Relaxed structures: P63/mmc C(0001) on F-43m BeSe(100)

15 cells of C(0001) on 6 of BeSe(100), with [11-20] along [01-1]; the film is strained by +2.8% and −1.1% in the plane and +0.3% along its normal. The learned potential PET-MAD placed the film on the substrate, for up to three pairs of terminations. DFT then relaxed up to 6 Å on each side of the interface, with the rest of the substrate held and the rest of the film rigid, and the same atoms of each slab alone.

The interface (Be42C120Se42), relaxed in r2SCAN+rVV10:
204
Lattice="0 7.291 0 -10.9365 -3.6455 0 0 0 43.2" pbc="T T F"
Be -9.101 -1.821 6.805
Be -5.456 1.825 6.805
Be -1.81 5.47 6.805
Se -5.467 -0.166 6.88
Se -9.114 0.169 6.88
Se -1.823 0.169 6.88
Se -9.112 3.479 6.88
Se -1.821 3.479 6.88
Se -5.468 3.814 6.88
Be -10.935 -3.645 8.216
Be -7.29 0 8.216
Be -3.645 -0.004 8.218
Be -7.29 3.641 8.218
Be -3.644 3.646 8.216
Be 0.001 3.641 8.218
Se -10.93 -1.826 9.525
Se -7.296 -1.824 9.522
Se -7.284 1.82 9.525
Se -3.651 1.821 9.522
Se -3.639 5.465 9.525
Se -0.005 5.467 9.522
Be -9.113 -1.823 10.811
Be -5.468 -1.822 10.801
Be -9.114 1.823 10.801
Be -5.468 1.823 10.811
Be -1.823 1.823 10.801
Be -1.822 5.468 10.811
Se -9.114 0 12.085
Se -5.468 0 12.085
Se -1.823 0 12.085
Se -9.114 3.646 12.085
Se -5.468 3.646 12.085
Se -1.823 3.646 12.085
Be -7.291 0 13.374
Be -3.646 0 13.374
Be 0 0 13.374
Be -7.291 3.646 13.374
Be -3.646 3.646 13.374
Be 0 3.645 13.374
Se -7.291 -1.823 14.663
Se -7.291 1.823 14.663
Se -3.646 1.823 14.663
Se 0 1.823 14.663
Se -3.646 5.468 14.663
Se 0 5.468 14.663
Be -9.114 -1.823 15.952
Be -5.468 -1.823 15.952
Be -9.114 1.823 15.952
Be -5.468 1.823 15.952
Be -1.823 1.823 15.952
Be -1.823 5.468 15.952
Se -9.114 0 17.241
Se -5.468 0 17.241
Se -1.823 0 17.241
Se -9.114 3.646 17.241
Se -5.468 3.646 17.241
Se -1.823 3.646 17.241
Be -7.291 0.004 18.524
Be -3.645 0.001 18.521
Be 0 0.005 18.524
Be -7.291 3.649 18.52
Be -0.001 3.649 18.522
Be -3.645 3.651 18.524
Se -7.292 -1.824 19.806
Se -10.935 1.824 19.805
Se -7.29 1.831 19.809
Se -3.647 1.822 19.803
Se -0.003 1.831 19.808
Se -3.644 5.476 19.809
Be -9.117 -1.822 21.108
Be -5.467 -1.822 21.108
Be -9.116 1.822 21.111
Be -5.464 1.823 21.112
Be -1.826 1.823 21.11
Be -1.82 5.468 21.111
Se -8.946 -0.003 22.458
Se -5.637 -0.002 22.458
Se -1.659 0.001 22.462
Se -9.283 3.647 22.459
Se -5.299 3.648 22.459
Se -1.987 3.646 22.463
Be -7.291 3.653 22.608
Be -10.934 -0.007 22.666
Be -3.649 -0.005 22.664
C -10.21 -1.814 25.975
C -8.759 -1.812 25.978
C -5.839 -1.812 25.979
C -8.024 -0.596 25.984
C -6.574 -0.596 25.985
C -3.65 -0.597 25.982
C -2.199 -0.597 25.991
C -10.211 0.618 25.984
C -8.761 0.618 25.989
C -5.839 0.619 25.988
C -4.388 0.619 25.983
C -1.462 0.619 25.991
C -0.012 0.618 25.982
C -8.026 1.833 25.986
C -6.575 1.834 25.987
C -3.651 1.835 25.98
C -2.199 1.834 25.987
C -10.213 3.049 25.988
C -8.763 3.047 25.992
C -5.837 3.048 25.992
C -4.387 3.049 25.987
C -1.462 3.049 25.99
C -0.011 3.047 25.981
C -8.025 4.261 25.987
C -6.574 4.263 25.987
C -3.65 4.263 25.983
C -2.2 4.263 25.991
C -4.388 5.478 25.973
C -1.464 5.479 25.988
C -0.013 5.479 25.98
C -9.396 -3.042 29.349
C -10.133 -1.826 29.348
C -7.208 -1.827 29.349
C -5.758 -1.827 29.346
C -9.395 -0.611 29.348
C -7.944 -0.611 29.348
C -5.021 -0.612 29.347
C -3.571 -0.611 29.348
C -10.132 0.604 29.347
C -5.757 0.604 29.348
C -2.833 0.604 29.347
C -1.383 0.604 29.35
C -9.397 1.82 29.349
C -7.947 1.819 29.348
C -5.02 1.819 29.348
C -3.57 1.819 29.347
C -0.647 1.819 29.347
C -10.133 3.034 29.348
C -7.209 3.034 29.349
C -5.758 3.035 29.348
C -2.833 3.034 29.347
C -1.383 3.035 29.349
C -7.946 4.25 29.347
C -5.021 4.25 29.348
C -3.571 4.248 29.349
C -0.646 4.249 29.347
C -2.834 5.464 29.348
C -1.383 5.464 29.349
C -0.647 6.68 29.347
C -7.208 0.605 29.35
C -10.92 -3.058 32.7
C -10.186 -1.843 32.699
C -8.733 -1.843 32.7
C -5.811 -1.843 32.699
C -10.92 -0.628 32.7
C -7.999 -0.627 32.699
C -6.546 -0.627 32.7
C -3.624 -0.627 32.699
C -2.171 -0.627 32.7
C -10.186 0.588 32.699
C -8.733 0.588 32.7
C -5.811 0.588 32.699
C -4.359 0.588 32.7
C -1.437 0.588 32.699
C -10.92 1.803 32.7
C -7.999 1.803 32.699
C -6.546 1.803 32.7
C -3.624 1.803 32.699
C -2.171 1.803 32.7
C -10.186 3.018 32.699
C -8.733 3.018 32.7
C -5.811 3.018 32.699
C -4.359 3.018 32.7
C -1.437 3.018 32.699
C -7.999 4.233 32.699
C -6.546 4.233 32.7
C -3.624 4.233 32.699
C -2.171 4.233 32.7
C -4.359 5.448 32.7
C -1.437 5.448 32.699
C -9.406 -3.076 36.22
C -10.14 -1.861 36.22
C -7.219 -1.861 36.22
C -5.766 -1.861 36.22
C -9.406 -0.646 36.22
C -7.953 -0.646 36.22
C -5.031 -0.646 36.22
C -3.578 -0.646 36.22
C -10.14 0.569 36.22
C -7.219 0.569 36.22
C -5.766 0.569 36.22
C -2.844 0.569 36.22
C -1.391 0.569 36.22
C -9.406 1.784 36.22
C -7.953 1.784 36.22
C -5.031 1.784 36.22
C -3.578 1.784 36.22
C -0.657 1.784 36.22
C -10.14 2.999 36.22
C -7.219 3 36.22
C -5.766 2.999 36.22
C -2.844 2.999 36.22
C -1.391 2.999 36.22
C -7.953 4.215 36.22
C -5.031 4.215 36.22
C -3.578 4.215 36.22
C -0.657 4.215 36.22
C -2.844 5.43 36.22
C -1.391 5.43 36.22
C -0.657 6.645 36.22

The strained slab of P63/mmc C(0001) alone (C120), relaxed in r2SCAN+rVV10:
120
Lattice="0 7.291 0 -10.9365 -3.6455 0 0 0 24" pbc="T T F"
C -5.819 -1.862 6.948
C -10.193 0.57 6.948
C -3.632 1.782 6.949
C -8.005 4.214 6.949
C -6.554 4.214 6.95
C -10.93 -3.075 6.955
C -10.193 -1.86 6.952
C -8.742 -1.862 6.954
C -10.931 -0.645 6.95
C -8.006 -0.646 6.954
C -6.555 -0.647 6.951
C -3.633 -0.646 6.951
C -2.182 -0.645 6.951
C -8.742 0.569 6.952
C -5.821 0.569 6.952
C -4.371 0.568 6.951
C -1.444 0.569 6.95
C -10.932 1.784 6.952
C -8.005 1.785 6.95
C -6.555 1.786 6.955
C -2.182 1.783 6.951
C -10.194 3 6.953
C -8.744 2.999 6.95
C -5.817 3 6.952
C -4.367 2.998 6.952
C -1.445 2.999 6.952
C -3.631 4.214 6.953
C -2.181 4.215 6.954
C -4.369 5.429 6.953
C -1.446 5.431 6.952
C -9.411 -3.061 10.345
C -10.147 -1.845 10.344
C -7.222 -1.848 10.344
C -5.772 -1.845 10.345
C -9.408 -0.631 10.345
C -7.957 -0.632 10.344
C -5.034 -0.631 10.344
C -3.584 -0.63 10.345
C -10.146 0.582 10.344
C -7.221 0.584 10.345
C -5.77 0.585 10.345
C -2.845 0.585 10.345
C -1.394 0.584 10.345
C -9.411 1.798 10.345
C -7.961 1.799 10.345
C -5.033 1.8 10.344
C -3.583 1.799 10.345
C -0.661 1.801 10.345
C -10.146 3.013 10.345
C -7.224 3.014 10.344
C -5.774 3.012 10.344
C -2.85 3.016 10.345
C -1.399 3.015 10.344
C -7.96 4.229 10.344
C -5.038 4.229 10.344
C -3.587 4.231 10.345
C -0.66 4.23 10.345
C -2.849 5.445 10.345
C -1.399 5.445 10.345
C -0.66 6.659 10.345
C -10.899 -3.054 13.742
C -10.165 -1.839 13.741
C -8.712 -1.839 13.742
C -5.79 -1.839 13.741
C -10.899 -0.624 13.742
C -7.977 -0.624 13.741
C -6.524 -0.624 13.742
C -3.603 -0.624 13.741
C -2.15 -0.624 13.742
C -10.165 0.592 13.741
C -8.712 0.592 13.742
C -5.79 0.592 13.741
C -4.337 0.592 13.742
C -1.415 0.592 13.741
C -10.899 1.807 13.742
C -7.977 1.807 13.741
C -6.524 1.807 13.742
C -3.603 1.807 13.741
C -2.15 1.807 13.742
C -10.165 3.022 13.741
C -8.712 3.022 13.742
C -5.79 3.022 13.741
C -4.337 3.022 13.742
C -1.415 3.022 13.741
C -7.977 4.237 13.741
C -6.524 4.237 13.742
C -3.603 4.237 13.741
C -2.15 4.237 13.742
C -4.337 5.452 13.742
C -1.415 5.452 13.741
C -9.384 -3.073 17.261
C -10.119 -1.857 17.262
C -7.197 -1.857 17.261
C -5.744 -1.858 17.262
C -9.384 -0.642 17.261
C -7.931 -0.642 17.262
C -5.01 -0.642 17.261
C -3.557 -0.642 17.262
C -10.119 0.573 17.262
C -7.197 0.573 17.261
C -5.744 0.573 17.262
C -2.823 0.573 17.261
C -1.37 0.573 17.262
C -9.384 1.788 17.261
C -7.931 1.788 17.262
C -5.01 1.788 17.261
C -3.557 1.788 17.262
C -0.635 1.788 17.261
C -10.119 3.003 17.262
C -7.197 3.003 17.261
C -5.744 3.003 17.262
C -2.823 3.003 17.261
C -1.37 3.003 17.262
C -7.931 4.218 17.262
C -5.01 4.218 17.261
C -3.557 4.218 17.262
C -0.635 4.218 17.261
C -2.823 5.434 17.261
C -1.37 5.434 17.262
C -0.635 6.649 17.261

The interface (Be42C120Se42), relaxed in r2SCAN+rVV10:
204
Lattice="0 7.291 0 -10.9365 -3.6455 0 0 0 46.08" pbc="T T F"
Se -5.472 -0.001 6.877
Se -9.117 3.645 6.877
Se -1.826 3.645 6.877
Be -6.823 -0.001 8.426
Be -4.125 -0.001 8.428
Be -10.468 3.644 8.426
Be -7.77 3.645 8.428
Be -3.177 3.644 8.426
Be -0.479 3.644 8.428
Se -7.295 -1.823 9.584
Se -7.29 1.821 9.582
Se -3.649 1.822 9.584
Se 0 1.821 9.582
Se -3.645 5.467 9.582
Se -0.004 5.468 9.584
Be -9.116 -1.798 10.884
Be -9.115 1.795 10.879
Be -5.47 1.847 10.884
Be -1.824 1.795 10.879
Be -5.47 5.441 10.879
Be -1.825 5.493 10.884
Se -9.113 0 12.173
Se -5.468 -0.004 12.151
Se -1.822 0 12.173
Se -9.113 3.642 12.151
Se -5.468 3.645 12.173
Se -1.822 3.642 12.151
Be -7.291 0 13.441
Be -3.646 0 13.441
Be 0 0 13.441
Be -7.291 3.646 13.441
Be -3.646 3.646 13.441
Be 0 3.645 13.441
Se -7.291 -1.823 14.73
Se -7.291 1.823 14.73
Se -3.646 1.823 14.73
Se 0 1.823 14.73
Se -3.646 5.468 14.73
Se 0 5.468 14.73
Be -9.114 -1.823 16.019
Be -5.468 -1.823 16.019
Be -9.114 1.823 16.019
Be -5.468 1.823 16.019
Be -1.823 1.823 16.019
Be -1.823 5.468 16.019
Se -9.114 0 17.308
Se -5.468 0 17.308
Se -1.823 0 17.308
Se -9.114 3.646 17.308
Se -5.468 3.646 17.308
Se -1.823 3.646 17.308
Be -7.291 0 18.597
Be -3.646 0 18.597
Be 0 0 18.597
Be -7.291 3.646 18.597
Be -3.646 3.646 18.597
Be 0 3.646 18.597
Se -7.29 -1.823 19.88
Se -7.29 1.823 19.899
Se -3.645 1.823 19.88
Se 0.001 1.823 19.899
Se -3.645 5.468 19.899
Se 0.001 5.468 19.88
Be -9.088 -1.822 21.178
Be -5.493 -1.822 21.178
Be -9.139 1.823 21.178
Be -5.442 1.823 21.178
Be -1.848 1.823 21.178
Be -1.796 5.468 21.179
Se -9.112 0 22.49
Se -5.466 0 22.49
Se -1.822 0 22.491
Se -9.113 3.646 22.49
Se -5.466 3.646 22.49
Se -1.822 3.645 22.49
Be -3.644 -0.467 23.671
Be -7.289 0.469 23.67
Be 0.001 0.467 23.67
Be -7.289 3.179 23.669
Be 0.001 3.178 23.67
Be -3.644 4.112 23.671
Se -7.287 1.825 25.211
Se -0.001 1.823 25.212
Se -3.646 5.468 25.213
C -10.567 -1.989 28.717
C -9.117 -1.986 28.711
C -6.189 -1.989 28.709
C -8.377 -0.773 28.71
C -6.927 -0.774 28.709
C -4.005 -0.77 28.713
C -2.555 -0.772 28.711
C -10.567 0.441 28.711
C -9.117 0.442 28.707
C -6.192 0.443 28.713
C -4.742 0.444 28.707
C -1.815 0.441 28.708
C -0.365 0.441 28.713
C -8.38 1.658 28.715
C -6.93 1.657 28.716
C -4.005 1.659 28.709
C -2.554 1.655 28.707
C -10.566 2.872 28.708
C -9.115 2.874 28.709
C -6.192 2.872 28.713
C -4.742 2.874 28.707
C -1.817 2.871 28.709
C -0.366 2.871 28.712
C -8.379 4.09 28.706
C -6.929 4.088 28.709
C -4.004 4.089 28.712
C -2.553 4.088 28.707
C -4.739 5.305 28.712
C -1.816 5.304 28.709
C -0.366 5.302 28.707
C -9.768 -3.229 32.1
C -10.504 -2.014 32.097
C -7.583 -2.014 32.099
C -6.133 -2.01 32.099
C -9.772 -0.796 32.098
C -8.321 -0.799 32.104
C -5.392 -0.798 32.099
C -3.941 -0.794 32.099
C -10.507 0.42 32.099
C -7.581 0.416 32.098
C -6.13 0.417 32.099
C -3.208 0.424 32.099
C -1.757 0.423 32.101
C -9.768 1.633 32.098
C -8.318 1.632 32.1
C -5.395 1.634 32.101
C -3.944 1.64 32.098
C -1.018 1.637 32.103
C -10.507 2.847 32.098
C -7.581 2.846 32.102
C -6.13 2.852 32.099
C -3.206 2.855 32.097
C -1.756 2.852 32.101
C -8.318 4.061 32.099
C -5.394 4.068 32.101
C -3.945 4.068 32.099
C -1.021 4.068 32.101
C -3.206 5.281 32.098
C -1.756 5.283 32.102
C -1.021 6.498 32.099
C -10.558 -2.019 35.452
C -9.105 -2.019 35.452
C -6.184 -2.019 35.452
C -8.371 -0.804 35.452
C -6.918 -0.804 35.452
C -3.996 -0.804 35.452
C -2.543 -0.804 35.452
C -10.558 0.411 35.452
C -9.105 0.411 35.452
C -6.184 0.411 35.452
C -4.731 0.411 35.452
C -1.809 0.411 35.452
C -0.356 0.411 35.452
C -8.371 1.626 35.452
C -6.918 1.626 35.452
C -3.996 1.626 35.452
C -2.543 1.626 35.452
C -10.558 2.841 35.452
C -9.105 2.841 35.452
C -6.184 2.841 35.452
C -4.731 2.841 35.452
C -1.809 2.841 35.452
C -0.356 2.841 35.452
C -8.371 4.056 35.452
C -6.918 4.056 35.452
C -3.996 4.056 35.452
C -2.543 4.056 35.452
C -4.731 5.272 35.452
C -1.809 5.272 35.452
C -0.356 5.272 35.452
C -9.778 -3.253 38.972
C -10.512 -2.038 38.972
C -7.591 -2.038 38.972
C -6.138 -2.038 38.972
C -9.778 -0.823 38.972
C -8.325 -0.823 38.972
C -5.403 -0.823 38.972
C -3.95 -0.823 38.972
C -10.512 0.392 38.972
C -7.591 0.392 38.972
C -6.138 0.392 38.972
C -3.216 0.392 38.972
C -1.763 0.392 38.972
C -9.778 1.608 38.972
C -8.325 1.607 38.972
C -5.403 1.607 38.972
C -3.95 1.607 38.972
C -1.029 1.608 38.972
C -10.512 2.823 38.972
C -7.591 2.823 38.972
C -6.138 2.823 38.972
C -3.216 2.823 38.972
C -1.763 2.823 38.972
C -8.325 4.038 38.972
C -5.403 4.038 38.972
C -3.95 4.038 38.972
C -1.029 4.038 38.972
C -3.216 5.253 38.972
C -1.763 5.253 38.972
C -1.029 6.468 38.972
